Relaxed structures from a DFT study of interstitial O near the interface of HfO2/SiO2 on Si(001)

They can include metastable forms and reference structures, such as a clean host or a free molecule. Learned potentials proposed many of the starting structures, and made any amorphous part.

A periodic cell (H4Hf33O131Si122, charge -1, net moment 1 μB), relaxed in r2SCAN:
290
Lattice="10.8885 0 0 0 10.8885 0 1.0762 -0.3654 37.9438" pbc="T T T"
O 2.838 2.754 0.176
O 8.293 8.145 0.206
Si 9.457 9.28 0.224
Si 4.029 3.867 0.268
Si 1.992 7.053 0.341
Si 1.579 1.747 0.411
Si 4.084 9.409 0.404
Si 7.503 1.809 0.541
Si 7.187 6.986 0.466
Si 9.169 3.598 0.589
Si 0.226 8.154 1.518
Si 2.809 0.069 1.611
Si 5.664 2.79 1.639
Si 8.477 0.034 1.693
Si 3.016 5.479 1.704
Si 5.615 8.21 1.723
Si 0.081 2.78 1.847
Si 8.288 5.402 1.783
Si 4.252 1.398 2.966
Si 9.761 6.815 2.98
Si 1.501 9.545 2.982
Si 7.014 9.594 3.023
Si 6.902 4.123 3.144
Si 1.54 4.181 3.054
Si 4.317 6.828 3.112
Si 9.756 1.316 3.184
Si 5.606 0.045 4.372
Si 8.318 2.728 4.436
Si 2.902 2.759 4.367
Si 0.186 5.51 4.429
Si 2.882 8.209 4.377
Si 8.376 8.187 4.356
Si 0.227 -0.035 4.483
Si 5.614 5.487 4.522
Si 1.572 1.395 5.777
Si 6.944 1.387 5.777
Si 4.216 4.107 5.793
Si 9.7 4.117 5.767
Si 1.533 6.869 5.774
Si 7.023 6.859 5.792
Si 9.699 9.521 5.787
Si 4.252 9.567 5.752
Si 8.323 0.021 7.112
Si 5.594 2.754 7.14
Si 11.063 2.75 7.128
Si 2.869 5.492 7.133
Si 5.623 8.213 7.133
Si 2.914 0.041 7.156
Si 8.353 5.474 7.161
Si 11.055 8.182 7.162
Si 4.263 1.41 8.526
Si 9.672 1.389 8.475
Si 1.512 4.141 8.492
Si 6.957 4.108 8.498
Si 4.251 6.834 8.486
Si 9.697 6.836 8.537
Si 1.526 9.558 8.497
Si 6.98 9.575 8.501
Si 11.007 0.008 9.839
Si 5.647 0.058 9.874
Si 8.301 2.732 9.866
Si 2.891 2.807 9.851
Si 5.602 5.472 9.867
Si 11.04 5.465 9.894
Si 2.903 8.203 9.858
Si 8.319 8.209 9.885
Si 1.487 1.414 11.1
Si 9.623 4.114 11.219
Si 1.526 6.849 11.215
Si 6.938 6.849 11.225
Si 4.302 9.565 11.191
Si 6.976 1.386 11.303
Si 4.262 4.131 11.272
Si 9.648 9.576 11.278
Si 2.908 0.11 12.414
Si 10.974 2.677 12.495
Si 2.902 5.538 12.605
Si 8.266 5.489 12.612
Si 5.635 8.222 12.638
Si 11.046 8.2 12.588
Si 8.275 -0.006 12.739
Si 5.622 2.764 12.674
Si 1.475 4.069 13.724
Si 1.597 9.639 13.745
Si 4.231 1.327 13.93
Si 9.675 6.847 13.947
Si 9.673 1.376 14.017
Si 4.184 6.969 14.013
Si 6.923 4.164 14.058
Si 6.949 9.5 14.188
Si 2.582 2.537 15.075
Si 10.894 5.223 15.095
Si 0.485 0.209 15.208
Si 3.22 8.81 15.231
Si 5.046 10.439 15.268
Si 8.59 3.025 15.361
Si 5.732 5.817 15.364
Si 8.192 7.852 15.52
O 1.516 1.407 15.587
O 9.774 4.138 15.618
O 6.993 6.777 15.752
H 0.818 5.864 16.148
O 3.043 3.34 16.386
O 7.914 2.386 16.631
O 11.158 10.239 16.575
H 5.317 -0.004 16.661
O 4.882 5.601 16.711
O 2.438 8.652 16.674
O 8.861 8.085 16.992
Si 1.242 9.351 17.564
O 6.139 3.594 17.666
Si 2.53 3.396 17.939
O 9.984 5.872 17.901
O 1.018 3.972 17.979
Si 5.132 4.767 18.114
Si 9.766 7.441 18.217
O 11.197 8.209 18.202
Si 7.624 3.018 18.299
O 9.338 3.308 18.283
O 2.667 1.894 18.506
O 3.643 4.326 18.632
Si 10.438 4.427 18.572
O 1.944 10.262 18.684
O 7.265 1.54 18.933
O 5.739 5.7 19.263
Si 2.088 0.776 19.512
O 7.517 4.017 19.654
O 9.047 7.63 19.67
O 0.606 1.305 19.895
O 6.724 10.036 19.948
O 10.648 4.744 20.133
Si 7.508 0.576 20.181
O 9.13 0.336 20.305
Si 6.599 5.034 20.591
O 2.988 0.584 20.826
Si 10.377 1.047 21.011
O 6.5 6.654 21.307
Si 9.322 7.976 21.252
Hf 6.109 8.71 21.256
O 5.412 4.149 21.393
O 10.494 8.988 21.43
O 7.123 1.177 21.632
O 3.324 5.72 21.663
Hf 9.81 4.463 21.838
O 7.851 4.832 21.791
O 10.049 2.425 21.874
O 4.229 8.206 21.897
O 7.968 8.543 22.044
O 2.978 3.13 22.145
O 1.631 7.686 22.099
Si 4.037 4.348 22.16
O 9.585 6.64 22.198
O 11.002 0.271 22.301
Si 3.085 7.15 22.346
O 5.476 10.227 22.545
Hf 3.229 1.033 22.747
Hf 0.765 9.231 23.047
O 11.384 4.799 23.101
Hf 7.613 6.455 23.137
O 2.639 9.959 23.231
Hf 6.64 0.797 23.5
O 1.649 1.812 23.649
O 4.982 1.929 23.562
O 3.95 4.567 23.839
Hf 10.491 1.528 23.919
O 5.921 7.523 23.943
O 8.47 1.897 24.012
O 8.994 4.738 24.043
O 6.536 4.94 23.963
O 3.377 7.174 24.028
Hf 4.517 9.128 24.045
Hf 1.935 3.824 24.127
O 11.509 7.858 24.603
Hf 10.461 6.052 24.652
O 8.704 7.342 24.731
O 10.729 10.604 24.716
O 6.244 10.098 24.882
O 3.738 0.349 25.033
Hf 7.597 3.549 25.025
Hf 5.105 5.918 24.999
O 11.087 3.037 25.228
O 1.416 5.484 25.409
O 6.632 1.631 25.536
Hf 4.599 2.197 25.675
O 2.769 3.005 25.869
O 5.641 3.978 26.038
Hf 2.187 7.311 25.959
O 3.753 8.758 25.97
O 6.684 6.307 26.39
O 3.779 6.011 26.503
O 8.657 9.74 26.462
O 9.863 6.017 26.571
Hf 6.893 -0.248 26.713
Hf 8.339 7.545 26.697
Hf 10.571 10.406 26.748
O 1.327 9.116 26.84
Hf 3.08 10.47 26.84
O 1.502 0.769 26.862
O 8.047 3.75 26.931
O 9.96 1.44 27.017
Hf 0.986 2.709 27.105
O 4.714 0.916 27.343
O 6.516 8.854 27.559
Hf 6.533 4.898 27.9
O 1.943 6.882 28.04
O 10.017 7.955 27.989
O 7.299 1.115 28.188
O 10.437 3.901 28.186
O 2.278 3.784 28.294
Hf 8.921 2.482 28.361
Hf 3.409 5.477 28.469
O 8.087 6.133 28.537
O 4.916 3.697 28.558
Hf 10.015 5.862 28.682
O 2.833 9.686 28.824
O 5.24 6.407 28.86
Hf 0.875 8.509 28.933
O 10.666 10.334 28.858
Hf 5.617 1.855 29.188
O 0.955 1.868 29.367
O 7.328 3.433 29.407
Hf 5.787 8.345 29.362
O 5.416 10.495 29.681
O 3.743 1.496 29.908
O 11.085 6.952 30.104
Hf 2.393 2.981 30.169
O 9.305 1.856 30.275
O 2.875 5.142 30.366
O 7.402 8.215 30.353
Hf 3.593 10.351 30.495
Hf 10.93 0.486 30.561
O 9.569 4.626 30.75
O 4.43 8.475 30.898
O 1.003 9.36 30.86
O 5.894 2.456 31.252
Hf 7.962 3.225 31.367
O 1.969 0.845 31.619
O 1.1 3.672 31.669
Si 7.739 8.407 31.915
O 3.559 3.405 32.035
Si 10.617 4.487 31.954
O 7.099 4.908 32.072
Hf 11.193 7.863 32.081
O 9.2 7.85 32.191
O 9.921 0.065 32.274
O 2.418 7.219 32.261
O 7.488 9.95 32.318
Hf 2.543 5.188 32.425
Si 4.861 2.598 32.5
O 11.265 5.813 32.603
O 7.869 1.711 32.654
O 6.537 7.583 32.743
O 3.251 9.842 32.726
Si 8.451 0.239 32.911
O 4.266 1.148 32.944
O 4.751 5.944 32.934
Hf 4.087 7.959 32.927
Si 2.769 0.474 32.998
O 9.812 3.592 33.088
Si 6.4 5.933 33.066
O 5.453 3.327 33.848
O 11.221 8.705 33.907
O 1.937 0.776 34.324
O 2.452 5.194 34.41
O 8.297 0.06 34.548
O 7.203 5.829 34.495
Si 10.006 3.443 34.73
O 3.447 7.617 34.816
O 11.525 2.889 35.107
O 9.275 7.462 35.246
O 8.817 2.513 35.283
O 9.651 4.91 35.308
Si 10.778 8.131 35.327
Si 1.968 1.953 35.438
O 3.501 2.534 35.365
Si 5.126 2.796 35.358
Si 2.464 6.456 35.408
Si 7.831 1.244 35.535
O 6.218 1.576 35.522
Si 8.496 6.058 35.452
O 11.849 6.99 35.742
O 5.443 3.798 36.621
O 10.804 9.221 36.583
O 1.861 1.265 36.914
O 2.882 5.885 36.892
O 7.859 6.007 36.959
O 8.151 0.78 37.053
H 5.807 9.623 37.142
H 10.754 3.671 37.22
O 4.073 7.912 37.887

A periodic cell (H4Hf33O131Si122, charge -2), relaxed in r2SCAN:
290
Lattice="10.8885 0 0 0 10.8885 0 1.0762 -0.3654 37.9438" pbc="T T T"
O 2.89 2.743 0.155
O 8.351 8.132 0.189
Si 9.496 9.287 0.224
Si 4.067 3.873 0.271
Si 2.038 7.059 0.343
Si 1.626 1.746 0.42
Si 4.144 9.397 0.384
Si 7.548 1.816 0.544
Si 7.234 6.988 0.479
Si 9.227 3.597 0.581
Si 0.285 8.172 1.505
Si 2.875 0.064 1.588
Si 5.72 2.808 1.63
Si 8.534 0.043 1.685
Si 3.071 5.487 1.698
Si 5.675 8.219 1.722
Si 0.142 2.791 1.846
Si 8.355 5.405 1.77
Si 4.321 1.397 2.946
Si 1.609 4.183 3.05
Si 9.834 6.819 2.964
Si 1.576 9.547 2.968
Si 7.083 9.598 3.017
Si 6.975 4.128 3.132
Si 4.387 6.826 3.105
Si 9.828 1.314 3.173
Si 2.982 2.76 4.346
Si 8.456 8.191 4.336
Si 5.682 0.053 4.355
Si 8.397 2.733 4.412
Si 0.265 5.521 4.411
Si 2.96 8.214 4.359
Si 0.31 -0.03 4.464
Si 5.698 5.492 4.507
Si 9.787 4.119 5.741
Si 4.338 9.568 5.731
Si 1.663 1.394 5.758
Si 7.032 1.393 5.751
Si 4.307 4.102 5.772
Si 1.62 6.872 5.755
Si 7.114 6.861 5.773
Si 9.789 9.521 5.765
Si 3.01 0.044 7.132
Si 8.42 0.031 7.074
Si 0.272 2.757 7.094
Si 5.692 2.754 7.113
Si 2.969 5.499 7.099
Si 8.453 5.478 7.132
Si 0.263 8.187 7.137
Si 5.72 8.219 7.102
Si 9.779 1.388 8.438
Si 4.374 1.4 8.502
Si 1.624 4.14 8.451
Si 7.062 4.109 8.464
Si 4.354 6.837 8.456
Si 9.805 6.835 8.511
Si 1.632 9.554 8.472
Si 7.085 9.586 8.459
Si 5.754 0.04 9.848
Si 11.124 0.015 9.796
Si 8.411 2.73 9.815
Si 3.014 2.815 9.802
Si 0.282 5.466 9.85
Si 5.715 5.48 9.821
Si 3.017 8.206 9.829
Si 8.431 8.231 9.828
Si 1.63 1.41 11.047
Si 4.384 4.136 11.227
Si 9.758 4.104 11.151
Si 1.66 6.842 11.189
Si 7.048 6.882 11.159
Si 4.417 9.549 11.191
Si 9.771 9.579 11.232
Si 7.095 1.378 11.253
Si 3.036 0.117 12.384
Si 11.121 2.67 12.411
Si 8.418 5.536 12.466
Si 11.184 8.213 12.529
Si 5.746 2.762 12.602
Si 3.054 5.544 12.58
Si 5.743 8.188 12.635
Si 8.402 -0.005 12.679
Si 1.617 4.06 13.655
Si 1.739 9.625 13.723
Si 4.364 1.344 13.905
Si 9.842 1.36 13.93
Si 7.099 4.209 13.876
Si 9.805 6.852 13.861
Si 4.334 6.907 14.085
Si 7.077 9.504 14.136
Si 2.687 2.529 15.031
Si 11.051 5.247 14.999
Si 8.778 3.101 15.074
Si 0.608 0.182 15.153
Si 3.362 8.803 15.206
Si 5.177 10.434 15.22
Si 5.944 5.707 15.335
Si 8.309 7.844 15.416
O 1.637 1.386 15.541
O 9.957 4.147 15.549
O 7.118 6.777 15.714
H 0.961 5.888 16.068
O 7.956 2.528 16.279
O 3.075 3.333 16.374
O 11.28 10.243 16.548
H 5.443 -0.02 16.617
O 5.33 5.225 16.745
O 2.595 8.708 16.675
O 9.027 8.062 16.868
Si 1.349 9.347 17.534
O 6.189 2.991 17.799
O 10.092 5.817 17.841
O 8.065 0.726 17.864
Si 2.577 3.341 17.926
Si 7.786 2.416 17.96
O 1.046 3.895 18.008
Si 5.363 4.319 18.11
Si 9.889 7.398 18.094
O 11.326 8.152 18.121
O 9.193 3.353 18.254
O 2.67 1.839 18.503
Si 10.424 4.353 18.518
O 3.797 4.181 18.6
O 1.957 10.227 18.742
O 6.15 5.103 19.286
Si 7.807 0.532 19.456
Si 2.064 0.762 19.535
O 9.116 7.594 19.511
O 7.479 2.093 19.688
O 6.64 10.312 19.752
O 0.569 1.29 19.89
O 10.59 4.61 20.104
O 9.169 0.141 20.269
O 2.917 0.643 20.893
Si 6.364 4.871 20.874
Si 10.345 0.95 20.996
Si 9.193 7.812 21.114
O 7.799 4.293 21.325
O 5.188 3.889 21.473
Hf 6.245 9.549 21.471
O 6.24 6.294 21.591
O 10.325 8.79 21.561
O 3.432 5.845 21.656
O 7.744 8.257 21.737
Hf 9.706 4.362 21.788
O 9.968 2.305 21.878
O 1.812 7.881 21.948
O 9.328 6.445 22.03
O 4.454 8.4 22.044
O 2.766 3.218 22.243
Si 3.876 4.393 22.248
O 10.971 0.182 22.284
Si 3.248 7.317 22.302
O 7.473 -0.121 22.38
O 4.983 -0.145 22.708
Hf 3.192 1.067 22.819
Hf 0.718 9.18 23.012
O 11.241 4.775 23.137
Hf 7.457 6.539 23.178
O 2.528 10.024 23.372
O 1.512 1.791 23.724
Hf 6.53 0.864 23.762
O 4.881 2.155 23.787
Hf 10.38 1.501 23.89
O 3.764 4.679 23.895
O 6.395 4.956 23.912
O 8.321 2.062 24.028
O 8.804 4.835 23.977
O 3.353 7.272 24.015
O 5.912 7.599 24.13
Hf 4.393 9.243 24.134
Hf 1.795 3.808 24.169
O 11.452 7.8 24.531
Hf 10.345 6.029 24.67
O 8.679 7.421 24.727
O 10.561 10.611 24.739
Hf 5.02 5.967 25.018
O 6.135 10.145 24.96
O 3.672 0.405 25.144
Hf 7.484 3.64 25.058
O 10.924 3.036 25.257
O 1.298 5.487 25.457
O 6.574 1.651 25.739
Hf 4.498 2.264 25.823
O 2.643 3.019 25.928
Hf 2.087 7.32 25.948
O 3.637 8.786 26.017
O 5.548 4.047 26.056
O 6.651 6.27 26.398
O 3.683 6.057 26.513
O 8.521 9.772 26.537
O 9.719 5.994 26.576
Hf 8.241 7.572 26.693
Hf 6.745 -0.238 26.85
O 1.198 9.11 26.834
Hf 10.448 10.422 26.757
O 1.38 0.773 26.892
Hf 2.962 10.486 26.889
O 7.95 3.756 26.983
O 9.856 1.447 27.08
Hf 0.858 2.714 27.124
O 4.645 0.859 27.443
O 6.409 8.8 27.588
Hf 6.443 4.892 27.939
O 1.835 6.887 28.043
O 9.912 7.943 27.987
O 10.341 3.908 28.222
O 7.238 1.071 28.326
O 2.168 3.794 28.325
Hf 8.821 2.495 28.405
O 4.825 3.615 28.522
Hf 3.28 5.489 28.467
O 7.977 6.138 28.591
Hf 9.899 5.868 28.7
O 2.712 9.675 28.848
O 5.138 6.366 28.876
Hf 11.656 8.514 28.94
O 10.563 10.326 28.889
Hf 5.535 1.834 29.25
O 0.89 1.859 29.397
Hf 5.708 8.3 29.4
O 7.23 3.442 29.455
O 5.324 10.434 29.715
O 3.666 1.465 29.968
O 10.986 6.958 30.113
Hf 2.329 2.973 30.187
O 9.243 1.878 30.318
O 2.834 5.137 30.383
O 7.327 8.202 30.392
Hf 3.495 10.309 30.521
Hf 10.854 0.484 30.584
O 9.489 4.633 30.774
O 4.326 8.424 30.907
O 0.936 9.352 30.876
O 5.821 2.451 31.29
Hf 7.892 3.226 31.405
O 1.889 0.826 31.661
O 1.033 3.675 31.667
Si 7.671 8.407 31.95
Si 10.548 4.483 31.965
O 3.486 3.396 32.067
O 7.042 4.916 32.102
Hf 11.128 7.857 32.097
O 9.134 7.857 32.225
O 9.849 0.057 32.293
O 2.35 7.207 32.286
O 7.414 9.952 32.343
Hf 2.472 5.18 32.444
Si 4.789 2.592 32.537
O 11.199 5.806 32.615
O 7.799 1.707 32.684
O 3.201 9.831 32.741
O 6.469 7.587 32.781
Si 8.383 0.235 32.937
Si 2.71 0.461 33.027
O 4.202 1.142 32.98
O 4.698 5.936 32.968
Hf 4.027 7.943 32.95
O 9.762 3.577 33.101
Si 6.346 5.933 33.105
O 5.413 3.322 33.864
O 11.19 8.699 33.914
O 1.899 0.756 34.365
O 2.399 5.189 34.425
O 7.168 5.835 34.523
O 8.247 0.053 34.571
Si 9.974 3.436 34.745
O 3.392 7.616 34.832
O 11.495 2.877 35.11
O 9.247 7.467 35.25
O 8.782 2.51 35.295
O 9.624 4.909 35.308
Si 10.75 8.133 35.34
O 3.47 2.544 35.373
Si 5.098 2.8 35.38
Si 2.421 6.448 35.43
O 6.186 1.575 35.548
Si 1.943 1.95 35.463
Si 8.473 6.061 35.469
Si 7.799 1.24 35.563
O 11.806 6.979 35.757
O 5.442 3.821 36.614
O 10.807 9.238 36.574
O 1.864 1.27 36.939
O 2.869 5.887 36.901
O 7.86 6.01 36.98
O 8.148 0.777 37.07
H 5.87 9.599 37.117
H 10.808 3.67 37.21
O 4.143 7.89 37.858

A periodic cell (H4Hf33O131Si122, charge -2), relaxed in r2SCAN:
290
Lattice="10.8885 0 0 0 10.8885 0 1.0762 -0.3654 37.9438" pbc="T T T"
O 2.879 2.715 0.167
O 8.341 8.099 0.214
Si 9.48 9.26 0.248
Si 4.053 3.848 0.281
Si 1.612 1.721 0.421
Si 2.022 7.036 0.356
Si 4.131 9.375 0.417
Si 7.216 6.961 0.492
Si 7.529 1.785 0.551
Si 9.206 3.565 0.603
Si 0.266 8.138 1.529
Si 2.852 0.038 1.612
Si 5.7 2.772 1.646
Si 8.507 0.009 1.704
Si 3.047 5.454 1.71
Si 5.658 8.185 1.748
Si 8.329 5.371 1.791
Si 0.123 2.752 1.859
Si 4.301 1.364 2.973
Si 9.813 6.78 2.989
Si 1.557 9.512 2.994
Si 7.064 9.561 3.046
Si 1.589 4.145 3.069
Si 4.365 6.787 3.124
Si 9.807 1.276 3.192
Si 6.955 4.087 3.157
Si 5.659 0.011 4.384
Si 2.958 2.723 4.375
Si 8.377 2.688 4.44
Si 0.243 5.475 4.438
Si 2.94 8.171 4.384
Si 8.435 8.15 4.367
Si 5.671 5.45 4.531
Si 0.285 10.818 4.489
Si 7.013 1.343 5.786
Si 1.637 1.351 5.787
Si 4.282 4.062 5.804
Si 9.766 4.069 5.774
Si 1.601 6.825 5.783
Si 7.089 6.816 5.803
Si 4.317 9.521 5.763
Si 9.769 9.477 5.797
Si 8.397 -0.024 7.118
Si 0.246 2.705 7.136
Si 5.669 2.709 7.141
Si 2.944 5.453 7.141
Si 5.694 8.169 7.141
Si 2.983 -0.005 7.159
Si 8.425 5.426 7.162
Si 0.241 8.136 7.166
Si 9.752 1.336 8.489
Si 4.35 1.352 8.524
Si 1.598 4.09 8.496
Si 7.035 4.057 8.502
Si 4.333 6.785 8.505
Si 9.783 6.778 8.537
Si 1.607 9.504 8.504
Si 7.066 9.521 8.508
Si 11.094 -0.052 9.841
Si 2.994 2.756 9.838
Si 5.734 0.002 9.873
Si 8.379 2.683 9.865
Si 5.693 5.418 9.874
Si 11.131 5.412 9.893
Si 8.408 8.144 9.878
Si 2.989 8.16 9.87
Si 1.602 1.354 11.078
Si 9.715 4.056 11.214
Si 1.621 6.791 11.223
Si 7.046 6.782 11.238
Si 4.403 9.514 11.21
Si 7.062 1.33 11.306
Si 4.363 4.065 11.279
Si 9.741 9.496 11.277
Si 3.022 0.077 12.411
Si 11.089 2.616 12.438
Si 8.39 5.436 12.618
Si 3.005 5.472 12.595
Si 11.142 8.13 12.597
Si 5.741 8.152 12.636
Si 8.361 -0.084 12.707
Si 5.719 2.701 12.691
Si 1.553 4.017 13.694
Si 1.724 9.573 13.717
Si 9.825 1.266 13.933
Si 4.314 1.293 13.979
Si 9.79 6.777 13.996
Si 4.319 6.862 14.019
Si 7.064 4.087 14.07
Si 7.052 9.435 14.189
Si 2.631 2.517 15.084
Si 11.005 5.138 15.133
Si 0.613 0.123 15.159
Si 8.78 2.901 15.215
Si 3.32 8.687 15.172
Si 5.121 10.345 15.253
Si 5.886 5.737 15.352
Si 8.306 7.811 15.541
O 1.592 1.357 15.581
O 9.93 3.99 15.636
O 7.092 6.747 15.785
H 0.971 5.73 16.177
O 2.954 3.41 16.391
O 8.212 2.118 16.519
O 11.283 10.149 16.527
O 2.49 8.446 16.58
H 5.388 -0.133 16.66
O 5.1 5.424 16.737
O 8.969 8.079 17.005
Si 1.372 9.24 17.491
O 6.273 3.351 17.687
O 10.102 5.854 17.857
Si 7.771 2.748 17.967
Si 2.507 3.382 17.968
Si 5.265 4.545 18.093
O 1.014 3.969 18.171
Si 9.879 7.395 18.232
O 11.302 8.199 18.243
O 2.668 1.851 18.422
O 8.919 3.794 18.351
O 2.24 10.149 18.498
O 3.768 4.202 18.631
Si 10.419 4.424 18.845
O 7.484 1.57 19.002
O 6.049 5.356 19.251
Si 2.142 0.644 19.361
O 0.605 0.884 19.698
O 9.117 7.722 19.667
O 10.4 3.062 20.143
O 6.841 10.156 20.059
O 10.594 5.396 20.162
Si 7.611 0.693 20.348
O 3.056 0.591 20.69
O 9.185 0.576 20.673
Si 6.352 5.139 20.828
Si 10.526 1.496 20.891
Hf 6.042 8.807 21.244
O 7.81 4.637 21.291
Si 9.271 7.987 21.268
O 5.197 4.143 21.424
O 6.253 6.641 21.444
O 6.951 1.391 21.647
O 3.209 5.823 21.648
Hf 9.837 4.464 21.695
O 10.254 9.145 21.673
O 4.159 8.292 21.872
O 7.841 8.439 22.01
O 2.695 3.216 22.051
Si 3.783 4.392 22.146
O 1.556 7.857 22.067
O 11.476 0.583 22.194
O 9.453 6.634 22.215
O 10.071 2.478 22.286
Si 2.99 7.269 22.329
Hf 2.834 1.116 22.582
O 5.581 10.185 22.574
O 11.304 4.911 23.123
Hf 0.721 9.414 23.05
Hf 7.549 6.547 23.222
O 2.676 10.05 23.26
Hf 6.478 0.909 23.494
O 4.689 1.853 23.515
O 3.78 4.58 23.818
O 6.403 4.963 23.82
O 1.622 1.953 23.946
Hf 10.444 1.635 24.034
O 8.825 4.875 23.979
O 3.294 7.243 24.011
O 5.85 7.571 24.018
O 8.347 1.929 24.128
Hf 4.453 9.214 24.091
Hf 1.786 3.943 24.239
Hf 10.37 6.153 24.603
O 11.453 7.937 24.581
O 8.616 7.463 24.727
O 10.661 10.613 24.661
O 6.15 10.178 24.909
Hf 7.483 3.616 25.002
Hf 4.999 5.93 24.969
O 3.665 0.335 25.201
O 10.925 3.187 25.33
O 6.425 1.722 25.512
O 1.283 5.582 25.462
Hf 4.411 2.208 25.64
O 2.66 3.147 26.007
O 5.534 4.049 25.98
Hf 2.105 7.387 25.961
O 3.685 8.789 26.019
O 6.621 6.326 26.334
O 3.687 6.052 26.487
O 9.739 6.081 26.542
O 8.58 9.803 26.453
Hf 6.815 -0.196 26.709
Hf 8.245 7.607 26.704
Hf 10.501 10.445 26.731
O 1.411 0.813 26.874
O 7.941 3.784 26.914
O 1.248 9.16 26.868
Hf 2.996 10.5 26.927
O 9.868 1.469 26.999
Hf 0.906 2.76 27.167
O 4.601 1.02 27.408
O 6.47 8.896 27.559
Hf 6.438 4.944 27.862
O 9.923 8 27.992
O 1.872 6.947 28.058
O 7.206 1.172 28.171
O 10.323 3.947 28.202
Hf 8.821 2.519 28.341
O 2.139 3.881 28.376
O 4.821 3.762 28.534
Hf 3.321 5.538 28.474
O 7.983 6.186 28.522
Hf 9.913 5.908 28.659
O 5.163 6.466 28.832
O 10.581 10.38 28.844
O 2.722 9.715 28.914
Hf 11.662 8.547 28.957
Hf 5.521 1.927 29.155
O 0.893 1.907 29.377
O 7.238 3.485 29.392
Hf 5.736 8.378 29.369
O 5.356 10.515 29.658
O 3.682 1.538 29.945
O 10.987 6.971 30.104
Hf 2.332 3.022 30.201
O 9.216 1.888 30.252
O 2.88 5.184 30.4
O 7.343 8.231 30.376
Hf 3.569 10.39 30.53
Hf 10.848 0.521 30.556
O 9.48 4.65 30.783
O 4.401 8.507 30.923
O 11.732 9.389 30.882
O 5.81 2.515 31.245
Hf 7.873 3.262 31.352
O 1.891 0.866 31.632
O 1.031 3.719 31.663
Si 7.666 8.442 31.939
Si 10.539 4.512 31.974
O 3.473 3.423 32.087
O 7.039 4.945 32.091
Hf 11.109 7.884 32.104
O 9.123 7.884 32.23
O 9.846 0.123 32.275
O 2.352 7.251 32.268
O 7.416 9.991 32.316
Hf 2.47 5.22 32.437
Si 4.795 2.623 32.511
O 7.786 1.753 32.649
O 11.193 5.838 32.621
O 3.18 9.861 32.728
O 6.476 7.619 32.778
Si 8.377 0.284 32.909
O 4.209 1.155 32.921
Hf 4.025 7.978 32.943
Si 2.702 0.495 33.003
O 4.7 5.973 32.966
O 9.779 3.597 33.117
Si 6.348 5.965 33.096
O 5.413 3.327 33.857
O 11.174 8.719 33.927
O 1.897 0.792 34.343
O 2.406 5.217 34.421
O 8.244 0.087 34.542
O 7.168 5.854 34.517
Si 9.979 3.453 34.755
O 3.395 7.644 34.833
O 11.499 2.899 35.133
O 8.789 2.524 35.307
O 9.621 4.922 35.326
O 9.241 7.475 35.268
O 3.474 2.549 35.374
Si 5.1 2.807 35.374
Si 2.428 6.471 35.429
Si 10.743 8.142 35.352
O 6.19 1.585 35.544
Si 1.945 1.964 35.464
Si 8.465 6.069 35.476
Si 7.803 1.254 35.559
O 11.81 6.996 35.761
O 5.434 3.81 36.628
O 10.792 9.23 36.603
O 1.865 1.26 36.931
O 2.866 5.89 36.899
O 7.842 6.005 36.985
O 8.147 0.768 37.062
H 10.786 3.641 37.234
H 5.861 9.582 37.155
O 4.129 7.872 37.891
